Relaxed structures: I-4 ZnAl2Se4(001) on I-42m Cu2CdGeSe4(001)

2 cells of ZnAl2Se4(001) on 2 of Cu2CdGeSe4(001), with [1-10] along [110]; the film is strained by +3.8% and +3.8% in the plane and −4.1% along its normal. The learned potential PET-MAD placed the film on the substrate, for up to three pairs of terminations. DFT then relaxed up to 6 Å on each side of the interface, with the rest of the substrate held and the rest of the film rigid, and the same atoms of each slab alone.

The strained slab of I-4 ZnAl2Se4(001) alone (16 Al, 32 Se and 8 Zn atoms), relaxed in r2SCAN+rVV10:
56
Lattice="5.754 5.754 0 -5.754 5.754 0 0 0 32" pbc="T T F"
Se 1.415 4.403 6.602
Se 4.334 7.098 6.602
Se -4.326 4.381 6.96
Se -1.429 7.126 6.959
Zn 2.901 3.26 7.984
Zn 2.855 8.249 7.985
Al 0.272 5.731 8.075
Al -2.879 5.756 8.145
Al 5.48 5.774 8.076
Se 1.317 1.376 9.48
Se -1.323 4.373 9.476
Se 4.265 4.405 9.665
Se 1.489 7.1 9.664
Al -0.001 8.628 10.744
Al -0.002 2.877 10.853
Se -4.271 4.297 12.023
Se 1.484 4.297 12.023
Se -1.485 7.206 12.023
Se 4.269 7.206 12.023
Zn -0.001 5.75 13.398
Al -2.877 8.628 13.395
Al 2.877 8.628 13.395
Zn -0.001 11.504 13.398
Se 1.453 1.484 14.771
Se -1.455 4.264 14.771
Se 1.453 7.238 14.771
Se -1.455 10.018 14.771
Al -2.878 5.752 15.997
Al 2.876 5.752 15.997
Se -1.394 1.42 17.227
Se 1.392 4.329 17.227
Se -1.394 7.174 17.227
Se 1.392 10.083 17.227
Al 0 5.751 18.599
Zn -2.878 8.627 18.602
Zn 2.876 8.627 18.602
Al 0 11.505 18.599
Se -1.424 4.361 19.976
Se 4.33 4.361 19.976
Se -4.332 7.141 19.976
Se 1.422 7.141 19.976
Al 0.004 2.88 21.102
Al 0.001 8.63 21.234
Se -4.226 4.361 22.336
Se -1.532 7.151 22.339
Se -1.447 1.566 22.573
Se 1.447 4.185 22.576
Al 2.876 5.756 23.818
Al -2.87 3.147 23.921
Al -2.888 8.367 23.925
Zn -5.393 5.748 23.982
Zn -0.373 5.772 23.995
Se 4.247 4.317 25.017
Se 1.503 7.193 25.016
Se -1.55 4.318 25.407
Se -4.203 7.18 25.404
